Relaxed structures from a DFT study of interstitial F at the Σ11 (113)[1-10] symmetric tilt grain boundary in fluorite CoSi2

They can include metastable forms and reference structures, such as a clean host or a free molecule. Learned potentials proposed many of the starting structures, and made any amorphous part.

A periodic cell (Co32FSi64), relaxed in r2SCAN:
97
Lattice="10.6311 0 0 0 10.6311 0 0 0 10.6311" pbc="T T T"
Co 2.633 2.65 0.005
Co 2.635 8.008 0.007
F 1.087 0.009 1.108
Si 4.042 1.334 1.345
Si 6.644 1.354 1.319
Si 9.223 1.384 1.298
Si 3.978 4.002 1.322
Si 6.627 4.018 1.321
Si 9.279 3.994 1.318
Si 1.293 4.061 1.31
Si 1.293 6.598 1.305
Si 6.629 6.64 1.318
Si 3.979 6.656 1.326
Si 9.28 6.663 1.324
Si 4.045 9.326 1.343
Si 6.645 9.305 1.32
Si 9.225 9.275 1.296
Si 1.607 1.641 1.62
Si 1.612 9.014 1.628
Co 10.621 2.65 2.648
Co 2.633 5.331 2.648
Co 10.622 8.008 2.649
Co 7.961 0.014 2.65
Co 5.319 2.691 2.654
Co 7.966 5.328 2.652
Co 5.321 7.969 2.655
Co 2.833 0.015 2.848
Si 6.644 1.347 3.983
Si 9.282 1.339 3.982
Si 1.31 4.003 3.992
Si 3.965 4.011 3.982
Si 6.634 4.01 3.982
Si 9.29 4 3.976
Si 3.967 6.648 3.979
Si 6.635 6.648 3.984
Si 1.308 6.657 3.996
Si 9.291 6.658 3.971
Si 6.645 9.313 3.981
Si 9.282 9.321 3.983
Si 1.329 1.335 4.059
Si 4.054 1.426 4.068
Si 4.051 9.233 4.07
Si 1.331 9.325 4.059
Co 5.312 0.014 5.327
Co 10.606 0.014 5.322
Co 2.64 2.692 5.335
Co 7.955 2.681 5.303
Co 5.293 5.33 5.308
Co 10.611 5.33 5.302
Co 2.641 7.967 5.337
Co 7.957 7.978 5.303
Si 9.267 1.349 6.626
Si 6.612 1.372 6.624
Si 1.304 4.019 6.645
Si 3.969 4.011 6.649
Si 6.615 4 6.632
Si 9.271 4.014 6.619
Si 1.305 6.64 6.642
Si 9.269 6.644 6.622
Si 6.617 6.659 6.63
Si 6.61 9.286 6.628
Si 9.268 9.311 6.623
Si 3.966 1.347 6.661
Si 1.306 1.353 6.658
Si 3.969 6.649 6.653
Si 1.304 9.305 6.661
Si 3.969 9.311 6.659
Co 7.898 0.014 7.913
Co 10.589 2.702 7.943
Co 7.935 5.329 7.95
Co 10.589 7.957 7.945
Co 2.637 0.013 7.976
Co 5.288 2.681 7.971
Co 2.636 5.329 7.982
Co 5.29 7.978 7.973
Si 1.282 1.383 9.241
Si 9.194 1.392 9.207
Si 1.284 9.277 9.239
Si 9.194 9.268 9.211
Si 3.969 1.339 9.296
Si 6.608 1.348 9.284
Si 1.305 3.994 9.293
Si 3.959 4.001 9.308
Si 6.606 4.015 9.284
Si 9.264 4.017 9.282
Si 6.607 6.643 9.287
Si 9.266 6.641 9.279
Si 1.306 6.664 9.298
Si 3.959 6.657 9.305
Si 3.967 9.319 9.3
Si 6.611 9.311 9.282
Co 10.38 0.016 10.394
Co 5.308 0.014 10.62
Co 7.927 2.702 10.604
Co 5.288 5.33 10.627
Co 10.597 5.328 10.613
Co 7.93 7.957 10.604

A periodic cell (Co32FSi64), relaxed in r2SCAN:
97
Lattice="10.6311 0 0 0 10.6311 0 0 0 10.6311" pbc="T T T"
Si 1.322 1.307 1.307
Si 3.978 1.333 1.332
Si 6.615 1.326 1.326
Si 9.241 1.308 1.306
Si 1.291 3.969 1.295
Si 3.984 3.978 1.317
Si 6.641 4.001 1.346
Si 9.272 3.972 1.319
Si 3.982 6.646 1.321
Si 6.64 6.624 1.343
Si 1.294 6.655 1.292
Si 9.27 6.654 1.323
Si 1.321 9.318 1.311
Si 3.979 9.292 1.329
Si 6.613 9.297 1.33
Si 9.243 9.316 1.303
Co 10.581 2.598 2.598
Co 2.615 5.311 2.599
Co 10.58 8.027 2.598
Co 5.312 2.661 2.659
Co 7.999 5.313 2.692
Co 5.309 7.963 2.66
Co 2.653 10.628 2.651
Co 7.928 10.627 2.66
Si 1.314 3.841 3.84
Si 1.313 6.784 3.845
Si 1.292 1.296 3.97
Si 3.985 1.318 3.979
Si 6.639 1.347 3.999
Si 9.271 1.319 3.971
Si 3.969 3.97 3.966
Si 6.634 3.99 3.99
Si 9.352 3.994 3.997
Si 6.631 6.635 3.993
Si 9.354 6.63 3.994
Si 3.968 6.654 3.964
Si 1.292 9.33 3.966
Si 3.983 9.308 3.984
Si 6.64 9.277 3.996
Si 9.269 9.305 3.976
Co 2.615 2.604 5.31
Co 7.997 2.69 5.313
Co 0.173 5.311 5.312
F 2.151 5.308 5.306
Co 5.281 5.312 5.311
Co 7.995 7.934 5.314
Co 2.613 8.021 5.311
Co 5.317 10.628 5.311
Co 10.584 10.628 5.314
Si 3.982 1.322 6.643
Si 6.64 1.341 6.626
Si 6.63 3.993 6.635
Si 9.352 3.993 6.629
Si 6.63 6.631 6.632
Si 9.351 6.632 6.633
Si 3.982 9.303 6.639
Si 6.636 9.284 6.63
Si 1.293 1.294 6.654
Si 9.268 1.325 6.655
Si 3.968 3.965 6.655
Si 3.966 6.659 6.657
Si 1.292 9.332 6.658
Si 9.27 9.3 6.65
Si 1.311 3.847 6.784
Si 1.312 6.779 6.78
Co 7.993 5.312 7.934
Co 10.581 2.599 8.027
Co 5.308 2.66 7.963
Co 2.614 5.312 8.021
Co 5.307 7.963 7.964
Co 10.581 8.026 8.026
Co 2.652 10.629 7.974
Co 7.928 10.627 7.966
Si 1.319 1.312 9.317
Si 3.979 1.328 9.292
Si 6.613 1.332 9.297
Si 9.243 1.303 9.318
Si 1.294 3.965 9.329
Si 3.982 3.985 9.306
Si 6.638 3.995 9.279
Si 9.269 3.977 9.304
Si 3.982 6.639 9.303
Si 6.637 6.63 9.282
Si 9.27 6.648 9.3
Si 1.292 6.66 9.332
Si 1.321 9.314 9.314
Si 3.977 9.296 9.296
Si 6.614 9.293 9.293
Si 9.243 9.322 9.321
Co 2.653 2.649 10.628
Co 7.928 2.661 10.627
Co 5.317 5.313 10.629
Co 10.585 5.313 10.627
Co 2.652 7.976 10.628
Co 7.928 7.964 10.627
Co 5.296 10.628 10.627
Co 10.603 10.628 10.629

A periodic cell (Co32FSi64), relaxed in r2SCAN:
97
Lattice="10.6311 0 0 0 10.6311 0 0 0 10.6311" pbc="T T T"
Si 1.298 1.294 1.297
Si 4.008 1.303 1.301
Si 6.646 1.314 1.316
Si 9.29 1.319 1.319
Si 1.297 4.015 1.302
Si 4.009 4.007 1.296
Si 6.645 3.996 1.319
Si 9.291 3.99 1.315
Si 1.315 6.646 1.315
Si 6.644 6.641 1.322
Si 9.293 6.648 1.326
Si 3.99 6.65 1.319
Si 1.314 9.294 1.319
Si 3.991 9.289 1.315
Si 6.642 9.299 1.326
Si 9.294 9.293 1.322
F 2.651 2.657 2.661
Co 5.356 2.655 2.657
Co 10.58 2.655 2.656
Co 7.969 5.319 2.655
Co 2.652 5.359 2.657
Co 5.318 7.969 2.655
Co 10.618 7.97 2.656
Co 2.653 10.581 2.656
Co 7.968 10.622 2.655
Si 1.296 1.301 4.015
Si 4.008 1.294 4.009
Si 6.645 1.32 3.995
Si 9.291 1.313 3.992
Si 1.296 4.008 4.011
Si 4.008 4.016 4.014
Si 6.647 3.99 3.992
Si 9.29 3.996 3.996
Si 3.992 6.646 3.992
Si 6.642 6.647 3.988
Si 9.293 6.642 3.985
Si 1.313 6.652 3.996
Si 1.315 9.289 3.992
Si 3.991 9.294 3.995
Si 6.643 9.293 3.984
Si 9.293 9.299 3.988
Co 7.969 2.654 5.32
Co 5.328 5.331 5.331
Co 10.608 5.33 5.331
Co 2.652 7.97 5.321
Co 7.967 7.971 5.315
Co 5.328 10.611 5.33
Co 10.608 10.61 5.331
Co 2.652 2.656 5.362
Si 1.314 1.313 6.647
Si 3.991 1.319 6.65
Si 6.644 1.321 6.644
Si 9.293 1.326 6.647
Si 3.992 3.991 6.647
Si 6.642 3.988 6.646
Si 9.294 3.983 6.644
Si 1.322 6.642 6.644
Si 3.983 6.647 6.648
Si 6.647 6.646 6.649
Si 1.32 9.298 6.648
Si 3.985 9.293 6.644
Si 9.29 9.29 6.648
Si 1.313 3.997 6.651
Si 9.289 6.651 6.651
Si 6.646 9.296 6.651
Co 5.317 2.655 7.971
Co 10.619 2.654 7.97
Co 2.652 5.319 7.972
Co 7.967 5.313 7.971
Co 5.312 7.971 7.971
Co 10.624 7.97 7.972
Co 2.653 10.621 7.97
Co 7.969 10.627 7.972
Si 1.314 1.319 9.294
Si 3.991 1.313 9.291
Si 6.642 1.327 9.298
Si 9.295 1.321 9.295
Si 1.314 3.99 9.291
Si 3.99 3.996 9.295
Si 6.643 3.982 9.295
Si 9.293 3.988 9.298
Si 1.321 6.647 9.298
Si 3.985 6.642 9.294
Si 9.29 6.645 9.291
Si 6.646 6.651 9.295
Si 1.323 9.293 9.294
Si 3.983 9.299 9.298
Si 6.647 9.29 9.292
Si 9.29 9.295 9.294
Co 2.652 2.654 10.581
Co 7.968 2.655 10.623
Co 5.328 5.329 10.611
Co 10.608 5.329 10.611
Co 2.653 7.97 10.622
Co 7.968 7.97 10.627
Co 5.328 10.611 10.612
Co 10.609 10.61 10.611

A periodic cell (Co60FSi120), relaxed in r2SCAN with the first 26 atoms held:
181
Lattice="9.3966 6.233 0 -5.638 6.233 0 0 0 24.167" pbc="T T T"
Si -1.751 3.025 0.036
Si 1.753 2.995 0.038
Si 3.632 9.229 0.038
Si 0.128 9.258 0.036
Si -3.774 4.719 1.103
Si 3.744 4.719 1.103
Si 0.012 4.784 1.135
Si 1.891 11.017 1.135
Si -1.89 6.442 1.382
Si 5.627 6.442 1.382
Si 0.009 0.153 1.489
Si 1.889 6.386 1.489
Si 1.903 6.186 22.574
Si 3.783 12.419 22.574
Si -1.891 6.326 22.694
Si 5.626 6.326 22.694
Co -0.003 2.228 22.853
Co 1.876 8.461 22.853
Si -3.765 4.527 23.04
Si 3.752 4.527 23.04
Si -0.001 4.692 23.037
Si 1.878 10.925 23.037
Co -3.831 6.83 24.094
Co 3.687 6.83 24.094
Co 0.06 6.886 24.142
Co 7.578 6.886 24.142
Co -1.873 4.109 2.031
Co 5.644 4.109 2.031
Co 1.869 4.045 2.055
Co 3.748 10.278 2.055
Si 1.881 1.766 2.289
Si -0.002 8.032 2.287
Si 3.759 7.999 2.29
Si 7.514 8.033 2.286
Si -0.014 3.491 3.291
Si 3.768 3.489 3.276
Si 1.866 9.724 3.292
Si 5.646 9.721 3.274
Co -0.006 1.213 3.481
Co -1.875 7.442 3.452
Co 1.874 7.446 3.484
Co 5.64 7.441 3.451
Si 3.753 11.424 4.048
Si -1.88 5.198 4.055
Si 1.876 5.191 4.05
Si 5.638 5.197 4.056
Si -3.755 6.877 4.718
Si -0.008 6.891 4.748
Si 3.763 6.877 4.723
Si 7.508 6.89 4.743
Co -3.762 4.627 5.25
Co -0.005 4.635 5.263
Co 3.759 4.626 5.253
Co 1.874 10.867 5.265
Si -1.875 8.552 5.548
Si 5.638 8.553 5.545
Si -0.009 2.327 5.553
Si 1.87 8.56 5.558
Si 1.877 4.047 6.426
Si -1.887 4.059 6.44
Si 3.756 10.285 6.43
Si 5.632 4.058 6.452
Co 1.876 1.737 6.72
Co 3.756 7.975 6.726
Co -0.006 7.994 6.772
Co 7.509 7.993 6.763
Si -3.77 5.729 7.248
Si 3.749 5.732 7.249
Si 0.006 5.734 7.259
Si 7.515 5.738 7.254
Si -0.001 1.189 7.945
Si -1.891 7.418 7.955
Si 1.881 7.415 7.95
Si 5.625 7.428 7.962
Co -1.89 5.181 8.503
Co 1.885 5.157 8.503
Co 5.627 5.192 8.514
Co 3.752 11.406 8.509
Si 1.899 2.846 8.671
Si -1.888 2.897 8.734
Si 3.747 9.093 8.677
Si -0.016 9.125 8.764
Si -3.707 4.605 9.693
Si -0.073 4.615 9.676
Si 3.838 4.587 9.703
Si 1.813 10.857 9.651
Co 0.036 2.34 9.975
Co -1.904 8.49 10.025
Co 5.604 8.548 10.007
Co 1.893 8.55 9.989
Si -0.026 0.068 10.481
Si 1.872 6.27 10.481
Si -1.89 6.115 10.615
Si 5.647 6.221 10.586
Co 1.884 3.992 10.765
Co 3.717 10.237 10.788
Si -0.002 7.789 10.929
Si 7.529 7.988 10.948
Si 1.869 1.543 10.95
Si 3.746 7.812 10.952
Co 0.052 5.559 12.017
Co 7.669 5.813 12.003
Si 0.09 3.224 12.121
Si 3.604 3.207 12.119
F 5.81 3.923 12.055
Co -3.825 5.594 12.061
Co 3.613 5.672 12.058
Si 1.787 9.514 12.111
Si 5.52 9.47 12.122
Si 1.862 1.465 13.222
Si 0.015 7.671 13.176
Si 3.745 7.742 13.22
Si 7.542 7.818 13.196
Si -1.875 6.02 13.468
Si 5.646 6.118 13.5
Si 1.867 6.098 13.588
Si 3.752 12.347 13.584
Co -1.878 8.363 14.097
Co 1.876 8.438 14.131
Co 5.634 8.407 14.129
Co 0.019 2.203 14.163
Si -3.76 4.47 14.379
Si 0.005 4.478 14.376
Si 3.764 4.455 14.354
Si 1.9 10.726 14.383
Si -0.016 8.995 15.341
Si -1.882 2.765 15.376
Si 1.909 2.757 15.377
Si 3.755 9.001 15.377
Co -1.878 5.042 15.545
Co 5.635 5.045 15.532
Co 1.895 5.03 15.574
Co 3.765 11.277 15.577
Si 0.004 1.06 16.148
Si -1.878 7.287 16.135
Si 1.884 7.291 16.126
Si 5.638 7.289 16.136
Si -3.747 5.591 16.835
Si 0.002 5.602 16.806
Si 3.77 5.592 16.829
Si 7.509 5.604 16.808
Co 3.762 7.847 17.346
Co 0.002 7.855 17.329
Co 7.516 7.852 17.345
Co 1.888 1.613 17.351
Si -1.883 3.929 17.638
Si 1.888 3.919 17.643
Si 5.635 3.928 17.624
Si 3.767 10.154 17.644
Si 0.003 2.193 18.519
Si -1.87 8.419 18.526
Si 1.88 8.425 18.513
Si 5.64 8.419 18.53
Co 0.002 4.504 18.811
Co 1.88 10.735 18.809
Co -3.755 4.484 18.856
Co 3.765 4.485 18.851
Si -3.764 6.741 19.34
Si 0.009 6.747 19.328
Si 3.752 6.742 19.337
Si 7.525 6.745 19.337
Si -1.87 5.056 20.043
Si 1.877 5.055 20.036
Si 5.647 5.054 20.04
Si 3.754 11.288 20.037
Co 0.001 1.07 20.593
Co -1.874 7.293 20.591
Co 1.879 7.304 20.591
Co 5.64 7.291 20.593
Si 3.766 3.35 20.825
Si -0.006 3.388 20.761
Si 1.872 9.62 20.759
Si 5.644 9.581 20.828
Si 1.953 1.624 21.766
Si -0.079 7.88 21.784
Si 3.83 7.857 21.766
Si 7.438 7.879 21.784
Co 1.85 3.909 22.081
Co -1.854 3.96 22.096
Co 5.663 3.961 22.096
Co 3.729 10.142 22.081

A periodic cell (Co60FSi120), relaxed in r2SCAN with the first 26 atoms held:
181
Lattice="9.3966 6.233 0 -5.638 6.233 0 0 0 24.167" pbc="T T T"
Si -1.751 3.025 0.036
Si 1.753 2.995 0.038
Si 3.632 9.229 0.038
Si 0.128 9.258 0.036
Si -3.774 4.719 1.103
Si 3.744 4.719 1.103
Si 0.012 4.784 1.135
Si 1.891 11.017 1.135
Si -1.89 6.442 1.382
Si 5.627 6.442 1.382
Si 0.009 0.153 1.489
Si 1.889 6.386 1.489
Si 1.903 6.186 22.574
Si 3.783 12.419 22.574
Si -1.891 6.326 22.694
Si 5.626 6.326 22.694
Co -0.003 2.228 22.853
Co 1.876 8.461 22.853
Si -3.765 4.527 23.04
Si 3.752 4.527 23.04
Si -0.001 4.692 23.037
Si 1.878 10.925 23.037
Co -3.831 6.83 24.094
Co 3.687 6.83 24.094
Co 0.06 6.886 24.142
Co 7.578 6.886 24.142
Co -1.872 4.109 2.031
Co 5.645 4.109 2.032
Co 1.87 4.045 2.055
Co 3.749 10.278 2.055
Si 1.885 1.766 2.289
Si 0.001 8.032 2.287
Si 3.764 8 2.29
Si 7.518 8.032 2.286
Si -0.011 3.49 3.29
Si 3.77 3.489 3.276
Si 1.868 9.724 3.292
Si 5.649 9.721 3.275
Co -0.001 1.212 3.482
Co -1.871 7.441 3.452
Co 1.88 7.446 3.483
Co 5.645 7.441 3.451
Si 1.882 5.191 4.05
Si 3.76 11.424 4.049
Si -1.874 5.198 4.054
Si 5.644 5.197 4.056
Si -3.749 6.876 4.719
Si -0.002 6.89 4.746
Si 3.768 6.877 4.722
Si 7.514 6.889 4.744
Co -3.754 4.626 5.251
Co 0.002 4.634 5.261
Co 3.765 4.626 5.254
Co 1.881 10.867 5.264
Si -1.866 8.551 5.548
Si 5.648 8.552 5.547
Si 0.001 2.326 5.553
Si 1.881 8.56 5.556
Si 1.883 4.045 6.427
Si -1.877 4.057 6.44
Si 5.641 4.057 6.45
Si 3.763 10.286 6.431
Co 1.886 1.736 6.721
Co 3.766 7.974 6.726
Co 0.007 7.993 6.769
Co 7.522 7.991 6.764
Si -3.758 5.727 7.249
Si 3.76 5.733 7.246
Si 0.016 5.732 7.257
Si 7.528 5.736 7.256
Si 0.012 1.187 7.947
Si -1.877 7.412 7.949
Si 1.892 7.419 7.954
Si 5.638 7.427 7.96
Co -1.872 5.175 8.502
Co 1.89 5.158 8.504
Co 5.643 5.191 8.512
Co 3.761 11.405 8.51
Si 1.909 2.843 8.676
Si -1.87 2.894 8.736
Si 3.761 9.091 8.674
Si 0 9.123 8.761
Si 3.829 4.578 9.642
Si -3.679 4.603 9.688
Si -0.048 4.609 9.686
Si 1.81 10.859 9.689
Co 0.052 2.337 9.984
Co -1.887 8.473 10.01
Co 5.624 8.54 10.008
Co 1.905 8.568 9.997
Si -0.008 0.068 10.486
Si 1.882 6.268 10.483
Si -1.871 6.114 10.615
Si 5.657 6.216 10.583
Co 1.938 3.977 10.783
Co 3.763 10.247 10.77
Si 0.02 7.789 10.928
Si 3.761 7.811 10.94
Si 1.894 1.548 10.957
Si 7.543 7.97 10.951
F 5.439 3.918 12.049
Co 0.073 5.554 12.022
Co 7.646 5.733 12.001
Si 0.122 3.218 12.125
Si 3.833 3.246 12.11
Co -3.811 5.593 12.063
Co 3.58 5.751 12.076
Si 2.014 9.486 12.12
Si 5.53 9.471 12.12
Si 1.864 1.474 13.22
Si 0.011 7.676 13.177
Si 3.739 7.757 13.227
Si 7.539 7.797 13.192
Si -1.873 6.025 13.471
Si 5.639 6.119 13.498
Si 1.858 6.106 13.603
Si 3.755 12.342 13.578
Co -1.88 8.363 14.101
Co 5.635 8.408 14.124
Co 1.869 8.454 14.133
Co 0.013 2.194 14.162
Si -3.768 4.472 14.377
Si -0.008 4.471 14.378
Si 3.725 4.455 14.379
Si 1.863 10.74 14.356
Si -0.02 9 15.344
Si -1.885 2.765 15.371
Si 1.902 2.758 15.375
Si 3.756 8.999 15.382
Co -1.891 5.042 15.546
Co 5.619 5.051 15.53
Co 1.872 5.034 15.585
Co 3.746 11.272 15.57
Si -0.004 1.055 16.147
Si -1.885 7.287 16.136
Si 1.875 7.297 16.127
Si 5.63 7.292 16.134
Si -3.76 5.59 16.831
Si -0.013 5.605 16.812
Si 3.758 5.593 16.831
Si 7.499 5.603 16.806
Co 3.754 7.848 17.346
Co -0.006 7.859 17.331
Co 7.509 7.852 17.343
Co 1.879 1.611 17.35
Si -1.89 3.928 17.638
Si 1.878 3.917 17.647
Si 5.627 3.931 17.624
Si 3.758 10.156 17.642
Si -0.004 2.193 18.518
Si -1.879 8.42 18.526
Si 1.874 8.426 18.514
Si 5.633 8.419 18.53
Co -0.007 4.504 18.815
Co 1.873 10.736 18.809
Co -3.762 4.484 18.853
Co 3.757 4.485 18.851
Si -3.768 6.741 19.341
Si 0.004 6.748 19.328
Si 3.747 6.742 19.337
Si 7.52 6.745 19.336
Si -1.877 5.056 20.043
Si 1.871 5.056 20.036
Si 5.641 5.055 20.04
Si 3.748 11.288 20.037
Co -0.002 1.07 20.593
Co -1.877 7.293 20.591
Co 1.876 7.305 20.591
Co 5.638 7.291 20.593
Si 3.764 3.35 20.825
Si -0.009 3.388 20.762
Si 1.87 9.621 20.759
Si 5.642 9.582 20.826
Si 1.951 1.624 21.766
Si -0.081 7.88 21.784
Si 3.828 7.858 21.766
Si 7.436 7.879 21.785
Co 1.85 3.909 22.081
Co -1.855 3.96 22.097
Co 5.663 3.96 22.096
Co 3.728 10.143 22.081

A periodic cell (Co60FSi120), relaxed in r2SCAN with the first 26 atoms held:
181
Lattice="9.3966 6.233 0 -5.638 6.233 0 0 0 24.167" pbc="T T T"
Si -1.751 3.025 0.036
Si 1.753 2.995 0.038
Si 3.632 9.229 0.038
Si 0.128 9.258 0.036
Si -3.774 4.719 1.103
Si 3.744 4.719 1.103
Si 0.012 4.784 1.135
Si 1.891 11.017 1.135
Si -1.89 6.442 1.382
Si 5.627 6.442 1.382
Si 0.009 0.153 1.489
Si 1.889 6.386 1.489
Si 1.903 6.186 22.574
Si 3.783 12.419 22.574
Si -1.891 6.326 22.694
Si 5.626 6.326 22.694
Co -0.003 2.228 22.853
Co 1.876 8.461 22.853
Si -3.765 4.527 23.04
Si 3.752 4.527 23.04
Si -0.001 4.692 23.037
Si 1.878 10.925 23.037
Co -3.831 6.83 24.094
Co 3.687 6.83 24.094
Co 0.06 6.886 24.142
Co 7.578 6.886 24.142
Co 1.872 4.043 2.048
Co -1.872 4.106 2.024
Co 5.644 4.108 2.026
Co 3.748 10.276 2.046
Si 1.883 1.766 2.284
Si -0.001 8.031 2.281
Si 3.761 7.999 2.284
Si 7.517 8.029 2.281
Si -0.008 3.482 3.273
Si 3.77 3.487 3.266
Si 1.865 9.717 3.276
Si 5.646 9.709 3.253
Co 5.643 7.436 3.443
Co -0.002 1.21 3.477
Co -1.874 7.443 3.451
Co 1.876 7.445 3.476
Si -1.873 5.199 4.037
Si 1.888 5.191 4.035
Si 5.638 5.197 4.045
Si 3.75 11.424 4.032
Si -3.752 6.876 4.71
Si -0.002 6.888 4.736
Si 3.765 6.876 4.709
Si 7.511 6.886 4.731
Co -3.762 4.617 5.212
Co 0.011 4.628 5.229
Co 3.766 4.627 5.241
Co 1.87 10.863 5.238
Si -0.005 2.326 5.541
Si 5.641 8.548 5.532
Si -1.867 8.557 5.536
Si 1.879 8.559 5.543
Si -1.875 4.038 6.378
Si 1.887 4.055 6.415
Si 5.638 4.055 6.433
Si 3.749 10.27 6.389
Co 1.878 1.755 6.717
Co 3.761 7.966 6.712
Co 0.01 7.996 6.758
Co 7.512 7.988 6.752
Si 0.032 5.734 7.204
Si 3.764 5.728 7.237
Si 7.5 5.737 7.222
Si -3.777 5.752 7.163
Si 0.002 1.187 7.938
Si -1.88 7.427 7.911
Si 1.887 7.419 7.949
Si 5.631 7.406 7.949
Co -1.881 5.174 8.408
Co 3.723 11.397 8.441
Co 1.906 5.172 8.499
Co 5.636 5.168 8.507
Si -1.862 2.875 8.723
Si 1.901 2.85 8.671
Si 0.008 9.12 8.739
Si 3.737 9.07 8.658
Si -3.76 4.449 9.331
Si -0.017 4.582 9.566
Si 3.848 4.594 9.701
Si 1.824 10.857 9.676
Co 0.037 2.344 9.991
Co -1.894 8.479 10.02
Co 5.602 8.508 9.995
Co 1.922 8.579 10.007
Si -1.659 6.218 10.347
Si -0.004 0.07 10.468
Si 1.868 6.281 10.489
Si 5.666 6.148 10.607
Co 1.911 3.982 10.765
Co 3.817 10.313 10.757
Si 3.759 7.758 10.944
Si 1.879 1.518 10.973
Si 0.041 7.965 10.988
Si 7.525 7.953 10.953
F -2.361 4.972 11.355
Co 7.584 5.666 12.015
Si 3.661 3.23 12.136
Si 0.153 3.285 12.13
Co 3.706 5.59 12.054
Co 0.182 5.703 12.051
Si 2.043 9.522 12.122
Si 5.304 9.374 12.178
Co -3.964 5.657 12.405
Si 3.744 7.68 13.23
Si 0.006 7.792 13.215
Si 7.524 7.807 13.185
Si 1.859 1.538 13.261
Si 5.662 6.042 13.466
Si 1.874 6.123 13.605
Si -1.897 6.168 13.714
Si 3.69 12.404 13.686
Co 5.625 8.359 14.147
Co 1.896 8.462 14.144
Co -0.01 2.269 14.163
Co -1.883 8.449 14.164
Si -0.013 4.535 14.397
Si 3.757 4.502 14.383
Si 1.878 10.735 14.398
Si -3.773 4.45 14.459
Si -1.906 2.781 15.39
Si 1.878 2.798 15.407
Si 0.006 9.025 15.384
Si 3.766 9.013 15.396
Co -1.877 5.046 15.642
Co 1.882 5.073 15.595
Co 5.633 5.066 15.554
Co 3.738 11.285 15.636
Si 1.879 7.32 16.147
Si -0.004 1.082 16.151
Si -1.885 7.306 16.166
Si 5.634 7.298 16.172
Si 7.496 5.618 16.843
Si -3.766 5.607 16.872
Si 0.006 5.623 16.855
Si 3.767 5.606 16.852
Co 0 7.874 17.349
Co 1.876 1.633 17.362
Co 3.758 7.859 17.366
Co 7.511 7.864 17.361
Si 5.629 3.945 17.648
Si -1.885 3.927 17.683
Si 1.883 3.939 17.662
Si 3.757 10.156 17.677
Si -0.004 2.202 18.534
Si -1.878 8.43 18.543
Si 1.877 8.437 18.533
Si 5.636 8.429 18.547
Co 0.006 4.509 18.841
Co 1.869 10.743 18.834
Co -3.764 4.49 18.88
Co 3.76 4.494 18.867
Si -3.768 6.748 19.348
Si 0.006 6.754 19.341
Si 7.523 6.751 19.349
Si 3.749 6.748 19.351
Si -1.874 5.062 20.056
Si 1.878 5.062 20.053
Si 5.64 5.061 20.057
Si 3.747 11.293 20.053
Co -0.001 1.073 20.6
Co -1.877 7.297 20.599
Co 1.878 7.307 20.598
Co 5.638 7.295 20.601
Si -0.006 3.387 20.775
Si 3.764 3.351 20.834
Si 1.869 9.623 20.772
Si 5.642 9.581 20.841
Si 1.952 1.626 21.773
Si -0.08 7.88 21.791
Si 3.83 7.859 21.775
Si 7.436 7.88 21.792
Co 1.851 3.908 22.087
Co -1.855 3.961 22.102
Co 5.662 3.96 22.102
Co 3.728 10.142 22.088
